Relaxed structures from a DFT study of HF adsorbed on Ni/Si-terminated NiSi(010) (axes b < a < c)

They can include metastable forms and reference structures, such as a clean host or a free molecule. Learned potentials proposed many of the starting structures, and made any amorphous part.

A slab (FHNi40Si40), relaxed in rev-vdW-DF2 with the first 32 atoms held:
82
Lattice="11.2008 0 0 -5.6004 10.3126 0 0 0 22.5" pbc="T T F"
Ni 1.742 0.04 6
Ni 7.342 0.04 6
Si -0.473 0.931 6
Si 5.128 0.931 6
Ni 1.058 2.618 6
Ni 6.659 2.618 6
Si 3.273 3.509 6
Si 8.873 3.509 6
Ni 1.742 5.196 6
Ni 7.343 5.196 6
Si -0.473 6.087 6
Si 5.128 6.087 6
Ni 1.058 7.774 6
Ni 6.659 7.774 6
Si -2.328 8.666 6
Si 3.273 8.666 6
Si 2.328 1.647 7.682
Si 7.928 1.647 7.682
Ni -1.058 2.538 7.682
Ni 4.542 2.538 7.682
Si 0.473 4.225 7.682
Si 6.073 4.225 7.682
Ni -1.742 5.117 7.682
Ni 3.858 5.117 7.682
Si -3.273 6.803 7.682
Si 2.328 6.803 7.682
Ni -1.058 7.695 7.682
Ni 4.542 7.695 7.682
Si 0.473 9.382 7.682
Si 6.073 9.382 7.682
Ni -1.742 10.273 7.682
Ni 3.858 10.273 7.682
Si 5.141 0.941 9.347
Si 3.263 3.515 9.348
Si -0.462 6.096 9.349
Si -2.338 8.672 9.349
Ni 1.743 0.048 9.361
Ni 7.35 0.048 9.36
Si -0.465 0.937 9.353
Ni 1.055 2.631 9.354
Ni 6.66 2.631 9.357
Si 8.867 3.516 9.352
Ni 1.745 5.206 9.355
Ni 7.346 5.208 9.36
Si 5.138 6.102 9.35
Ni 1.059 7.788 9.356
Ni 6.657 7.788 9.355
Si 3.273 8.673 9.358
Si 7.937 1.643 11.044
Si 2.335 1.652 11.038
Ni -1.073 2.546 11.03
Ni 4.525 2.547 11.022
Si 0.465 4.221 11.039
Si 6.066 4.218 11.036
Ni -1.727 5.128 11.024
Ni 3.874 5.127 11.014
Si 2.328 6.796 11.041
Ni -1.076 7.702 11.019
Ni 4.524 7.699 11.045
Si 0.46 9.379 11.036
Si 6.072 9.363 11.049
Ni -1.727 10.287 11.015
Ni 3.882 10.281 11.041
Si -3.269 6.809 11.051
Ni 1.749 0.072 12.578
Ni 7.328 0.075 12.579
Ni 1.071 2.662 12.584
Ni 6.659 2.653 12.581
Ni 1.736 5.229 12.582
Ni 7.339 5.226 12.578
Ni 1.046 7.809 12.579
Ni 6.679 7.806 12.615
Si -0.377 0.929 12.659
Si 5.199 0.917 12.661
Si 3.203 3.499 12.668
Si 8.792 3.49 12.668
Si -0.4 6.068 12.665
Si 5.209 6.062 12.655
Si 3.169 8.647 12.659
Si -2.386 8.655 12.672
H -5.135 9.497 14.559
F 5.81 8.727 15.058

A slab (FHNi40Si40), relaxed in rev-vdW-DF2 with the first 32 atoms held:
82
Lattice="11.2008 0 0 -5.6004 10.3126 0 0 0 22.5" pbc="T T F"
Ni 1.742 0.04 6
Ni 7.342 0.04 6
Si -0.473 0.931 6
Si 5.128 0.931 6
Ni 1.058 2.618 6
Ni 6.659 2.618 6
Si 3.273 3.509 6
Si 8.873 3.509 6
Ni 1.742 5.196 6
Ni 7.343 5.196 6
Si -0.473 6.087 6
Si 5.128 6.087 6
Ni 1.058 7.774 6
Ni 6.659 7.774 6
Si -2.328 8.666 6
Si 3.273 8.666 6
Si 2.328 1.647 7.682
Si 7.928 1.647 7.682
Ni -1.058 2.538 7.682
Ni 4.542 2.538 7.682
Si 0.473 4.225 7.682
Si 6.073 4.225 7.682
Ni -1.742 5.117 7.682
Ni 3.858 5.117 7.682
Si -3.273 6.803 7.682
Si 2.328 6.803 7.682
Ni -1.058 7.695 7.682
Ni 4.542 7.695 7.682
Si 0.473 9.382 7.682
Si 6.073 9.382 7.682
Ni -1.742 10.273 7.682
Ni 3.858 10.273 7.682
Si -0.462 0.945 9.35
Si 5.139 0.94 9.349
Si 3.262 3.516 9.349
Si 5.142 6.097 9.347
Si 3.263 8.671 9.348
Ni 7.345 0.049 9.355
Ni 1.746 0.051 9.36
Ni 1.057 2.632 9.355
Ni 6.66 2.631 9.355
Si 8.873 3.517 9.358
Ni 1.743 5.204 9.36
Ni 7.35 5.204 9.36
Si -0.465 6.093 9.353
Ni 1.055 7.787 9.354
Ni 6.66 7.787 9.357
Si -2.334 8.672 9.352
Si 7.928 1.64 11.041
Ni -1.076 2.543 11.045
Ni 4.524 2.546 11.018
Si 0.472 4.207 11.049
Si 6.06 4.223 11.036
Ni -1.718 5.125 11.04
Ni 3.873 5.131 11.015
Si -3.263 6.799 11.044
Si 2.334 6.807 11.038
Ni -1.073 7.702 11.03
Ni 4.524 7.703 11.023
Si 0.465 9.377 11.04
Si 6.065 9.374 11.036
Ni -1.727 10.285 11.024
Ni 3.874 10.283 11.014
Si 2.331 1.653 11.051
Ni 1.739 0.069 12.577
Ni 7.337 0.073 12.582
Ni 1.079 2.65 12.616
Ni 6.647 2.653 12.579
Ni 1.748 5.229 12.579
Ni 7.329 5.231 12.579
Ni 1.071 7.818 12.585
Ni 6.659 7.809 12.58
Si -0.391 0.905 12.654
Si 5.201 0.912 12.664
Si 3.216 3.499 12.671
Si 8.77 3.491 12.66
Si -0.378 6.084 12.66
Si 5.199 6.073 12.661
Si -2.409 8.646 12.668
Si 3.202 8.655 12.668
H 0.463 4.35 14.56
F 0.226 3.571 15.054

A slab (FHNi40Si40), relaxed in rev-vdW-DF2 with the first 32 atoms held:
82
Lattice="11.2008 0 0 -5.6004 10.3126 0 0 0 22.5" pbc="T T F"
Ni 1.742 0.04 6
Ni 7.342 0.04 6
Si -0.473 0.931 6
Si 5.128 0.931 6
Ni 1.058 2.618 6
Ni 6.659 2.618 6
Si 3.273 3.509 6
Si 8.873 3.509 6
Ni 1.742 5.196 6
Ni 7.343 5.196 6
Si -0.473 6.087 6
Si 5.128 6.087 6
Ni 1.058 7.774 6
Ni 6.659 7.774 6
Si -2.328 8.666 6
Si 3.273 8.666 6
Si 2.328 1.647 7.682
Si 7.928 1.647 7.682
Ni -1.058 2.538 7.682
Ni 4.542 2.538 7.682
Si 0.473 4.225 7.682
Si 6.073 4.225 7.682
Ni -1.742 5.117 7.682
Ni 3.858 5.117 7.682
Si -3.273 6.803 7.682
Si 2.328 6.803 7.682
Ni -1.058 7.695 7.682
Ni 4.542 7.695 7.682
Si 0.473 9.382 7.682
Si 6.073 9.382 7.682
Ni -1.742 10.273 7.682
Ni 3.858 10.273 7.682
Si -0.459 0.939 9.348
Si 8.864 3.518 9.348
Si -0.459 6.094 9.347
Si 3.265 8.673 9.349
Ni 1.747 0.049 9.355
Ni 7.346 0.05 9.355
Si 5.132 0.94 9.357
Ni 1.061 2.63 9.36
Ni 6.655 2.63 9.36
Si 3.269 3.514 9.355
Ni 1.749 5.205 9.354
Ni 7.345 5.205 9.357
Si 5.138 6.096 9.351
Ni 1.059 7.788 9.354
Ni 6.659 7.79 9.36
Si -2.334 8.678 9.351
Si 2.329 1.63 11.049
Si 7.941 1.644 11.038
Ni -1.071 2.549 11.016
Ni 4.52 2.544 11.043
Si 0.466 4.228 11.037
Si 6.064 4.22 11.042
Ni -1.723 5.128 11.022
Ni 3.875 5.128 11.028
Si -3.265 6.797 11.039
Si 2.335 6.802 11.042
Ni -1.073 7.702 11.015
Ni 4.527 7.704 11.024
Si 0.473 9.373 11.039
Si 6.068 9.385 11.047
Ni -1.722 10.281 11.044
Ni 3.877 10.282 11.019
Ni 1.722 0.069 12.609
Ni 7.354 0.071 12.579
Ni 1.052 2.651 12.58
Ni 6.672 2.655 12.579
Ni 1.729 5.239 12.584
Ni 7.341 5.228 12.581
Ni 1.064 7.811 12.585
Ni 6.662 7.808 12.579
Si -0.415 0.922 12.668
Si 5.231 0.914 12.655
Si 3.176 3.506 12.66
Si 8.801 3.492 12.665
Si -0.403 6.081 12.664
Si 5.208 6.073 12.663
Si -2.409 8.638 12.661
Si 3.2 8.642 12.672
H 2.333 1.779 14.578
F 2.597 1.005 15.066

A slab (FHNi40Si40), relaxed in rev-vdW-DF2 with the first 32 atoms held:
82
Lattice="11.2008 0 0 -5.6004 10.3126 0 0 0 22.5" pbc="T T F"
Ni 1.742 0.04 6
Ni 7.342 0.04 6
Si -0.473 0.931 6
Si 5.128 0.931 6
Ni 1.058 2.618 6
Ni 6.659 2.618 6
Si 3.273 3.509 6
Si 8.873 3.509 6
Ni 1.742 5.196 6
Ni 7.343 5.196 6
Si -0.473 6.087 6
Si 5.128 6.087 6
Ni 1.058 7.774 6
Ni 6.659 7.774 6
Si -2.328 8.666 6
Si 3.273 8.666 6
Si 2.328 1.647 7.682
Si 7.928 1.647 7.682
Ni -1.058 2.538 7.682
Ni 4.542 2.538 7.682
Si 0.473 4.225 7.682
Si 6.073 4.225 7.682
Ni -1.742 5.117 7.682
Ni 3.858 5.117 7.682
Si -3.273 6.803 7.682
Si 2.328 6.803 7.682
Ni -1.058 7.695 7.682
Ni 4.542 7.695 7.682
Si 0.473 9.382 7.682
Si 6.073 9.382 7.682
Ni -1.742 10.273 7.682
Ni 3.858 10.273 7.682
Si -0.459 0.941 9.347
Si 8.863 3.515 9.348
Si 5.139 6.096 9.349
Si 3.262 8.672 9.349
Ni 1.75 0.048 9.36
Ni 7.344 0.048 9.36
Si 5.136 0.937 9.353
Ni 1.059 2.631 9.357
Ni 6.655 2.631 9.354
Si 3.267 3.516 9.352
Ni 1.746 5.208 9.36
Ni 7.345 5.206 9.355
Si -0.462 6.101 9.35
Ni 1.057 7.788 9.355
Ni 6.66 7.788 9.356
Si -2.328 8.673 9.358
Si 2.337 1.643 11.044
Si 7.935 1.651 11.038
Ni -1.076 2.547 11.022
Ni 4.527 2.546 11.03
Si 0.465 4.218 11.036
Si 6.065 4.221 11.04
Ni -1.726 5.127 11.014
Ni 3.874 5.128 11.024
Si -3.273 6.796 11.041
Ni -1.076 7.699 11.046
Ni 4.524 7.702 11.019
Si 0.472 9.363 11.049
Si 6.06 9.379 11.036
Ni -1.718 10.281 11.04
Ni 3.873 10.287 11.016
Si 2.332 6.808 11.051
Ni 1.728 0.075 12.579
Ni 7.348 0.072 12.579
Ni 1.059 2.653 12.581
Ni 6.671 2.661 12.585
Ni 1.739 5.226 12.577
Ni 7.337 5.229 12.582
Ni 1.078 7.805 12.615
Ni 6.647 7.808 12.579
Si -0.401 0.917 12.661
Si 5.222 0.928 12.66
Si 3.192 3.49 12.669
Si 8.803 3.499 12.668
Si -0.391 6.061 12.655
Si 5.2 6.068 12.665
Si -2.432 8.647 12.659
Si 3.214 8.655 12.672
H 0.466 9.489 14.564
F 0.206 8.721 15.064

A slab (FHNi40Si40), relaxed in rev-vdW-DF2 with the first 32 atoms held:
82
Lattice="11.2008 0 0 -5.6004 10.3126 0 0 0 22.5" pbc="T T F"
Ni 1.742 0.04 6
Ni 7.342 0.04 6
Si -0.473 0.931 6
Si 5.128 0.931 6
Ni 1.058 2.618 6
Ni 6.659 2.618 6
Si 3.273 3.509 6
Si 8.873 3.509 6
Ni 1.742 5.196 6
Ni 7.343 5.196 6
Si -0.473 6.087 6
Si 5.128 6.087 6
Ni 1.058 7.774 6
Ni 6.659 7.774 6
Si -2.328 8.666 6
Si 3.273 8.666 6
Si 2.328 1.647 7.682
Si 7.928 1.647 7.682
Ni -1.058 2.538 7.682
Ni 4.542 2.538 7.682
Si 0.473 4.225 7.682
Si 6.073 4.225 7.682
Ni -1.742 5.117 7.682
Ni 3.858 5.117 7.682
Si -3.273 6.803 7.682
Si 2.328 6.803 7.682
Ni -1.058 7.695 7.682
Ni 4.542 7.695 7.682
Si 0.473 9.382 7.682
Si 6.073 9.382 7.682
Ni -1.742 10.273 7.682
Ni 3.858 10.273 7.682
Si -0.461 0.941 9.349
Si 5.138 0.945 9.349
Si 8.859 3.514 9.347
Si -0.456 6.095 9.344
Si -2.338 8.673 9.348
Si 3.263 8.675 9.35
Ni 1.744 0.052 9.363
Ni 7.344 0.053 9.364
Ni 1.061 2.632 9.355
Ni 6.657 2.632 9.351
Si 3.269 3.513 9.351
Ni 1.749 5.204 9.352
Ni 7.344 5.203 9.362
Si 5.138 6.088 9.353
Ni 1.059 7.787 9.358
Ni 6.655 7.785 9.355
Ni -1.079 2.55 11.013
Ni 4.527 2.543 11.031
Si 0.475 4.215 11.037
Ni -1.718 5.127 11.012
Ni 3.877 5.111 11.027
Si -3.262 6.801 11.034
Si 2.34 6.785 11.043
Ni -1.077 7.699 11.022
Ni 4.525 7.699 11.018
Si 0.462 9.37 11.035
Si 6.057 9.377 11.036
Ni -1.73 10.287 11.015
Ni 3.87 10.291 11.023
Si 2.338 1.665 11.054
Si 7.924 1.662 11.058
Si 6.074 4.201 11.056
Ni 1.736 0.075 12.568
Ni 7.34 0.066 12.572
Si 5.215 0.906 12.637
Ni 1.055 2.661 12.592
Ni 6.684 2.657 12.641
Ni 1.736 5.221 12.587
Ni 7.352 5.236 12.571
Si 5.208 6.072 12.649
Ni 1.059 7.801 12.573
Ni 6.66 7.809 12.573
Si -0.394 0.923 12.65
Si 3.207 3.484 12.728
Si 8.825 3.506 12.673
Si -0.396 6.065 12.657
Si 3.19 8.641 12.655
Si -2.411 8.65 12.66
H 4.883 3.354 14.684
F 5.765 3.255 15.027
